Relaxed structures from a DFT study of a proton bound to O at the 180° domain wall on (010) in polar orthorhombic (Pca21) ZrO2

They can include metastable forms and reference structures, such as a clean host or a free molecule. Learned potentials proposed many of the starting structures, and made any amorphous part.

The defect with the wall at one place (HO176Zr88, charge +1), relaxed in r2SCAN+rVV10:
265
Lattice="5.0826 5.2714 0 -5.0826 5.2714 0 0.0003 -0.0006 55.8337" pbc="T T T"
O -1.324 1.565 0.075
O -3.864 6.353 0.071
O 1.218 6.353 0.071
O -1.324 6.836 0.075
Zr -0.021 2.657 1.264
Zr -2.57 5.252 1.263
Zr 2.513 5.252 1.263
Zr -0.021 7.928 1.264
O 1.224 1.627 2.541
O -1.312 3.667 2.541
O -3.852 4.23 2.542
O 1.231 4.23 2.542
O -1.318 6.27 2.544
O 3.765 6.27 2.544
O 1.224 6.898 2.541
O -1.312 8.939 2.541
Zr 2.484 2.643 3.813
Zr -0.064 5.242 3.812
Zr 5.018 5.242 3.812
Zr 2.484 7.915 3.813
O -1.304 1.545 5.011
O -3.844 6.332 5.008
O 1.238 6.332 5.008
O -1.304 6.816 5.011
O 1.329 3.733 5.16
O -1.213 4.143 5.156
O 3.869 4.143 5.156
O 1.329 9.004 5.16
Zr 0.028 2.508 6.287
Zr -2.517 5.363 6.287
Zr 2.566 5.363 6.287
Zr 0.028 7.78 6.287
O 1.76 1.867 7.329
O -0.78 5.998 7.328
O 4.303 5.998 7.328
O 1.76 7.138 7.329
O -0.823 3.372 7.923
O -3.364 4.492 7.923
O 1.719 4.493 7.923
O -0.823 8.644 7.923
Zr -2.576 2.761 8.967
Zr 2.506 2.761 8.967
Zr -0.036 5.103 8.965
Zr -0.036 10.374 8.965
O -1.296 1.408 9.988
O -3.837 6.453 9.988
O 1.246 6.453 9.988
O -1.296 6.68 9.988
O 1.256 3.822 10.345
O -1.285 4.04 10.345
O 3.798 4.04 10.345
O 1.256 9.093 10.345
Zr -0.027 2.456 11.333
Zr -2.569 5.404 11.334
Zr 2.514 5.404 11.334
Zr -0.027 7.728 11.333
O 1.799 1.906 12.35
O -0.742 5.952 12.35
O 4.341 5.952 12.35
O 1.799 7.178 12.35
O -0.739 3.31 13.051
O -3.28 4.547 13.051
O 1.803 4.547 13.051
O -0.739 8.581 13.051
Zr -2.575 2.772 14.03
Zr 2.508 2.772 14.031
Zr -0.034 5.083 14.03
Zr -0.034 10.355 14.03
O -1.306 1.385 15.039
O -3.847 6.469 15.039
O 1.235 6.469 15.039
O -1.306 6.657 15.039
O 1.25 3.83 15.424
O -1.291 4.024 15.425
O 3.792 4.024 15.425
O 1.25 9.102 15.424
Zr -0.036 2.448 16.384
Zr -2.577 5.405 16.385
Zr 2.505 5.405 16.385
Zr -0.036 7.719 16.385
O 1.798 1.904 17.407
O -0.742 5.947 17.408
O 4.34 5.947 17.407
O 1.8 7.176 17.406
O -0.725 3.3 18.12
O -3.267 4.55 18.118
O 1.815 4.55 18.119
O -0.727 8.573 18.118
Zr -2.569 2.77 19.084
Zr 2.51 2.771 19.083
Zr -0.028 5.08 19.085
Zr -0.028 10.352 19.081
O -1.306 1.382 20.105
O -3.846 6.467 20.102
O 1.236 6.467 20.101
O -1.306 6.656 20.103
O 1.259 3.826 20.49
O -1.285 4.026 20.485
O 3.799 4.025 20.483
O 1.257 9.096 20.484
Zr -0.033 2.446 21.446
Zr -2.577 5.402 21.436
Zr 2.513 5.399 21.438
Zr -0.039 7.724 21.435
O 1.789 1.895 22.485
O -0.757 5.962 22.485
O 4.329 5.956 22.484
O 1.774 7.157 22.472
O -0.721 3.314 23.168
O -3.271 4.547 23.164
O 1.823 4.545 23.184
O -0.722 8.582 23.177
Zr -2.567 2.764 24.11
Zr 2.545 2.76 24.136
Zr 0.012 5.107 24.127
Zr -0.007 10.362 24.156
O -1.305 1.405 25.157
O -3.832 6.445 25.223
O 1.259 6.446 25.195
O -1.28 6.69 25.198
O -1.254 4.046 25.505
O 1.295 9.069 25.519
O 1.302 3.785 25.584
O 3.827 4.057 25.562
Zr -0.114 2.486 26.483
Zr -2.518 5.346 26.499
Zr 2.537 5.426 26.547
Zr 0.007 7.752 26.557
H 2.204 2.735 26.985
O 1.877 1.998 27.532
O -0.733 0.77 27.581
O -0.766 6.013 27.595
O 1.793 7.175 27.597
O -0.738 3.39 28.17
O 1.841 4.529 28.222
O -3.295 4.598 28.177
O -0.737 8.643 28.223
Zr 0.085 5.18 29.233
Zr -2.476 2.777 29.253
Zr 0.045 10.442 29.251
Zr 2.648 2.793 29.398
O -3.669 6.417 30.281
O -1.15 1.562 30.356
O 1.392 6.407 30.357
O -1.143 6.834 30.427
O -1.286 4.241 30.491
O 3.785 4.231 30.543
O 1.253 9.015 30.508
O 1.255 3.75 30.563
Zr -2.58 5.326 31.735
Zr -0.082 2.67 31.757
Zr 2.463 5.327 31.774
Zr -0.023 7.957 31.789
O 1.269 1.645 32.941
O -1.391 3.681 32.956
O -3.919 4.321 32.952
O 1.17 4.314 33.002
O -1.289 6.342 33.013
O 3.8 6.354 32.99
O 1.267 6.907 32.996
O -1.363 8.949 32.991
Zr -0.038 0.048 34.303
Zr 2.505 2.633 34.306
Zr -0.034 5.339 34.328
Zr 2.526 7.913 34.324
O 1.189 9.012 35.448
O 1.193 3.736 35.47
O -1.352 4.221 35.454
O 3.733 4.224 35.463
O -1.371 1.545 35.604
O -3.912 6.415 35.575
O 1.169 6.424 35.609
O -1.378 6.819 35.613
Zr -0.111 2.775 36.788
Zr -2.656 5.194 36.782
Zr 2.429 5.184 36.787
Zr -0.111 8.05 36.784
O -1.852 3.414 37.78
O 3.237 3.414 37.789
O -4.391 4.555 37.777
O 0.691 4.551 37.787
O 0.78 1.884 38.359
O -1.77 6.071 38.367
O 3.317 6.076 38.364
O 0.771 7.163 38.368
Zr -0.038 0.171 39.461
Zr -0.038 5.445 39.463
Zr -2.577 7.787 39.462
Zr 2.504 7.788 39.459
O 1.204 3.859 40.44
O -1.338 4.098 40.44
O 3.746 4.099 40.441
O 1.203 9.132 40.438
O -1.316 1.451 40.793
O -3.858 6.507 40.793
O 1.226 6.508 40.796
O -1.316 6.722 40.796
Zr -0.052 2.818 41.83
Zr -2.594 5.137 41.829
Zr 2.489 5.137 41.829
Zr -0.051 8.09 41.831
O -1.884 3.358 42.803
O 3.2 3.358 42.804
O -4.424 4.596 42.803
O 0.658 4.596 42.803
O 0.677 1.949 43.5
O -1.864 6.003 43.501
O 3.219 6.003 43.5
O 0.677 7.221 43.502
Zr -0.039 0.181 44.526
Zr -0.039 5.452 44.526
Zr -2.58 7.769 44.525
Zr 2.502 7.769 44.525
O 1.216 3.875 45.493
O -1.325 4.072 45.493
O 3.757 4.073 45.493
O 1.216 9.146 45.493
O -1.313 1.433 45.875
O -3.854 6.514 45.875
O 1.228 6.514 45.875
O -1.313 6.705 45.875
Zr -0.043 2.816 46.882
Zr -2.585 5.128 46.881
Zr 2.498 5.128 46.881
Zr -0.043 8.088 46.882
O -1.878 3.354 47.866
O 3.204 3.354 47.866
O -4.419 4.588 47.866
O 0.664 4.588 47.866
O 0.664 1.948 48.566
O -1.876 5.993 48.565
O 3.206 5.993 48.565
O 0.664 7.219 48.566
Zr -0.052 0.171 49.578
Zr -0.052 5.443 49.578
Zr -2.592 7.766 49.577
Zr 2.491 7.767 49.577
O 1.208 3.859 50.572
O -1.333 4.076 50.572
O 3.75 4.077 50.572
O 1.208 9.13 50.572
O -1.326 1.446 50.929
O -3.867 6.489 50.928
O 1.215 6.489 50.928
O -1.326 6.717 50.929
Zr -0.043 2.795 51.946
Zr -2.585 5.137 51.944
Zr 2.497 5.137 51.944
Zr -0.043 8.066 51.945
O -1.796 3.406 52.994
O -4.337 4.524 52.994
O 0.746 4.524 52.994
O -1.797 8.678 52.994
O 0.697 1.899 53.589
O -1.843 6.03 53.587
O 3.239 6.03 53.587
O 0.697 7.171 53.589
Zr -0.11 0.118 54.624
Zr 2.435 2.534 54.624
Zr -0.11 5.389 54.624
Zr 2.435 7.805 54.624
O 1.136 3.756 55.761
O -1.406 4.162 55.757
O 3.676 4.162 55.757
O 1.136 9.027 55.761

The defect with the wall at one place (HO176Zr88, charge +1), relaxed in r2SCAN+rVV10:
265
Lattice="5.0826 5.2714 0 -5.0826 5.2714 0 0.0003 -0.0006 55.8337" pbc="T T T"
O -1.339 1.561 0.074
O -3.88 6.348 0.072
O 1.203 6.349 0.072
O -1.339 6.833 0.074
Zr -0.035 2.653 1.263
Zr -2.58 5.251 1.263
Zr 2.502 5.251 1.263
Zr -0.035 7.925 1.263
O 1.213 1.627 2.542
O -1.32 3.668 2.542
O -3.861 4.23 2.543
O 1.222 4.23 2.543
O -1.329 6.271 2.544
O 3.754 6.271 2.543
O 1.213 6.899 2.542
O -1.32 8.94 2.542
Zr 2.474 2.646 3.812
Zr -0.071 5.246 3.812
Zr 5.011 5.247 3.812
Zr 2.474 7.918 3.812
O -1.311 1.551 5.011
O -3.852 6.337 5.009
O 1.231 6.337 5.009
O -1.311 6.822 5.011
O 1.323 3.738 5.161
O -1.218 4.149 5.159
O 3.864 4.149 5.158
O 1.323 9.01 5.161
Zr 0.022 2.514 6.287
Zr -2.521 5.37 6.287
Zr 2.561 5.37 6.287
Zr 0.022 7.786 6.287
O 1.756 1.875 7.33
O -0.785 6.006 7.329
O 4.298 6.006 7.329
O 1.756 7.146 7.33
O -0.824 3.38 7.924
O -3.365 4.501 7.925
O 1.717 4.501 7.925
O -0.824 8.651 7.924
Zr -2.577 2.768 8.967
Zr 2.505 2.768 8.967
Zr -0.037 5.111 8.966
Zr -0.037 10.382 8.966
O -1.296 1.417 9.989
O -3.837 6.461 9.989
O 1.245 6.461 9.989
O -1.296 6.688 9.989
O 1.257 3.829 10.346
O -1.284 4.048 10.346
O 3.799 4.048 10.347
O 1.257 9.101 10.347
Zr -0.026 2.464 11.334
Zr -2.567 5.412 11.335
Zr 2.515 5.412 11.335
Zr -0.026 7.735 11.334
O 1.801 1.914 12.352
O -0.74 5.96 12.352
O 4.343 5.959 12.351
O 1.801 7.185 12.352
O -0.734 3.318 13.053
O -3.275 4.554 13.054
O 1.807 4.554 13.054
O -0.734 8.589 13.054
Zr -2.57 2.78 14.032
Zr 2.513 2.78 14.031
Zr -0.029 5.092 14.031
Zr -0.029 10.363 14.031
O -1.301 1.393 15.041
O -3.842 6.477 15.041
O 1.241 6.477 15.041
O -1.3 6.664 15.042
O 1.257 3.838 15.427
O -1.284 4.031 15.427
O 3.798 4.031 15.427
O 1.257 9.109 15.427
Zr -0.029 2.456 16.385
Zr -2.57 5.413 16.386
Zr 2.512 5.413 16.386
Zr -0.029 7.727 16.386
O 1.808 1.913 17.408
O -0.733 5.954 17.41
O 4.349 5.954 17.409
O 1.808 7.184 17.408
O -0.715 3.307 18.123
O -3.257 4.557 18.121
O 1.825 4.557 18.123
O -0.717 8.58 18.122
Zr -2.56 2.777 19.085
Zr 2.52 2.779 19.085
Zr -0.019 5.087 19.086
Zr -0.018 10.359 19.082
O -1.296 1.387 20.105
O -3.836 6.475 20.102
O 1.246 6.475 20.101
O -1.295 6.662 20.104
O 1.269 3.835 20.494
O -1.274 4.031 20.489
O 3.81 4.029 20.487
O 1.267 9.105 20.487
Zr -0.022 2.451 21.445
Zr -2.565 5.409 21.437
Zr 2.525 5.407 21.439
Zr -0.025 7.729 21.436
O 1.811 1.906 22.479
O -0.733 5.962 22.48
O 4.352 5.956 22.479
O 1.799 7.171 22.465
O -0.703 3.316 23.175
O -3.252 4.558 23.173
O 1.84 4.555 23.191
O -0.703 8.584 23.184
Zr -2.558 2.773 24.114
Zr 2.552 2.771 24.136
Zr 0.018 5.107 24.131
Zr 0 10.364 24.159
O -1.292 1.399 25.144
O -3.819 6.465 25.213
O 1.27 6.465 25.175
O -1.272 6.682 25.183
O -1.249 4.034 25.516
O 1.3 9.094 25.529
O 1.307 3.804 25.595
O 3.83 4.043 25.572
Zr -0.097 2.475 26.483
Zr -2.503 5.359 26.488
Zr 2.55 5.445 26.538
Zr 0.026 7.742 26.546
H 2.25 2.752 26.938
O -0.662 0.73 27.531
O 1.941 2.023 27.506
O -0.677 5.971 27.533
O 1.88 7.226 27.534
O -0.687 3.361 28.207
O -3.232 4.633 28.216
O -0.685 8.624 28.248
O 1.889 4.561 28.253
Zr 0.044 5.142 29.243
Zr 0.03 10.41 29.249
Zr -2.503 2.818 29.256
Zr 2.614 2.856 29.401
O -1.218 1.455 30.241
O -3.747 6.53 30.201
O 1.329 6.509 30.239
O -1.2 6.731 30.271
O 1.301 3.893 30.643
O -1.236 4.098 30.578
O 3.846 4.095 30.625
O 1.303 9.148 30.587
Zr 0.012 2.516 31.645
Zr -2.513 5.44 31.64
Zr 2.558 5.462 31.66
Zr 0.049 7.789 31.663
O 1.793 1.917 32.639
O -0.747 0.778 32.658
O -0.751 6.045 32.668
O 1.797 7.188 32.667
O -0.746 3.414 33.258
O -3.288 4.549 33.254
O 1.809 4.559 33.28
O -0.738 8.677 33.27
Zr -2.477 2.779 34.343
Zr 2.599 2.769 34.327
Zr 0.061 5.188 34.335
Zr 0.056 10.456 34.331
O -1.157 1.557 35.422
O -3.698 6.399 35.415
O 1.381 6.405 35.429
O -1.161 6.828 35.426
O 1.244 3.726 35.584
O -1.297 4.228 35.582
O 3.786 4.226 35.585
O 1.245 9.005 35.584
Zr -0.057 2.653 36.816
Zr -2.603 5.304 36.814
Zr 2.481 5.298 36.815
Zr -0.058 7.923 36.814
O 1.248 1.618 38.045
O -1.369 3.658 38.038
O -3.909 4.291 38.038
O 1.172 4.29 38.038
O 3.787 6.329 38.048
O -1.368 8.929 38.041
O -1.296 6.329 38.051
O 1.244 6.89 38.052
Zr 2.505 2.626 39.364
Zr -0.04 5.314 39.364
Zr 5.041 5.312 39.363
Zr 2.505 7.899 39.363
O 1.186 3.726 40.517
O -1.355 4.209 40.519
O 3.728 4.209 40.52
O 1.186 8.997 40.517
O -1.397 1.531 40.663
O -3.938 6.404 40.662
O 1.144 6.404 40.666
O -1.397 6.803 40.664
Zr -0.123 2.76 41.833
Zr -2.667 5.173 41.833
Zr 2.416 5.172 41.834
Zr -0.123 8.031 41.834
O -1.862 3.395 42.842
O 3.22 3.395 42.843
O 0.679 4.534 42.843
O 0.679 9.806 42.842
O 0.75 1.875 43.426
O -1.791 6.053 43.427
O 3.291 6.053 43.427
O 0.75 7.147 43.428
Zr -0.057 0.155 44.511
Zr -0.057 5.427 44.511
Zr -2.598 7.772 44.51
Zr 2.485 7.772 44.51
O 1.187 3.843 45.501
O -1.354 4.082 45.501
O 3.729 4.082 45.501
O 1.187 9.115 45.501
O -1.34 1.436 45.854
O -3.881 6.489 45.853
O 1.201 6.489 45.854
O -1.34 6.708 45.854
Zr -0.071 2.8 46.881
Zr -2.612 5.124 46.88
Zr 2.47 5.124 46.88
Zr -0.07 8.071 46.881
O 3.191 3.35 47.871
O -1.892 3.35 47.871
O 0.65 4.573 47.871
O 0.65 9.844 47.871
O 0.657 1.931 48.556
O -1.884 5.99 48.556
O 3.199 5.99 48.556
O 0.657 7.203 48.556
Zr -0.069 0.161 49.575
Zr -0.069 5.432 49.575
Zr -2.61 7.76 49.574
Zr 2.472 7.759 49.574
O 1.19 3.848 50.573
O -1.351 4.071 50.573
O 3.731 4.071 50.573
O 1.19 9.119 50.573
O -1.345 1.439 50.926
O -3.886 6.479 50.926
O 1.196 6.479 50.926
O -1.345 6.711 50.926
Zr -0.061 2.786 51.944
Zr -2.603 5.13 51.944
Zr 2.48 5.13 51.943
Zr -0.061 8.058 51.944
O -1.811 3.401 52.995
O 3.271 3.401 52.995
O -4.352 4.515 52.995
O 0.731 4.515 52.995
O 0.683 1.891 53.587
O -1.858 6.024 53.586
O 3.225 6.024 53.586
O 0.683 7.162 53.587
Zr 2.419 2.528 54.623
Zr -0.124 5.383 54.623
Zr 4.958 5.383 54.623
Zr 2.419 7.8 54.623
O 1.122 3.751 55.761
O -1.42 4.159 55.759
O 3.663 4.159 55.759
O 1.121 9.022 55.761
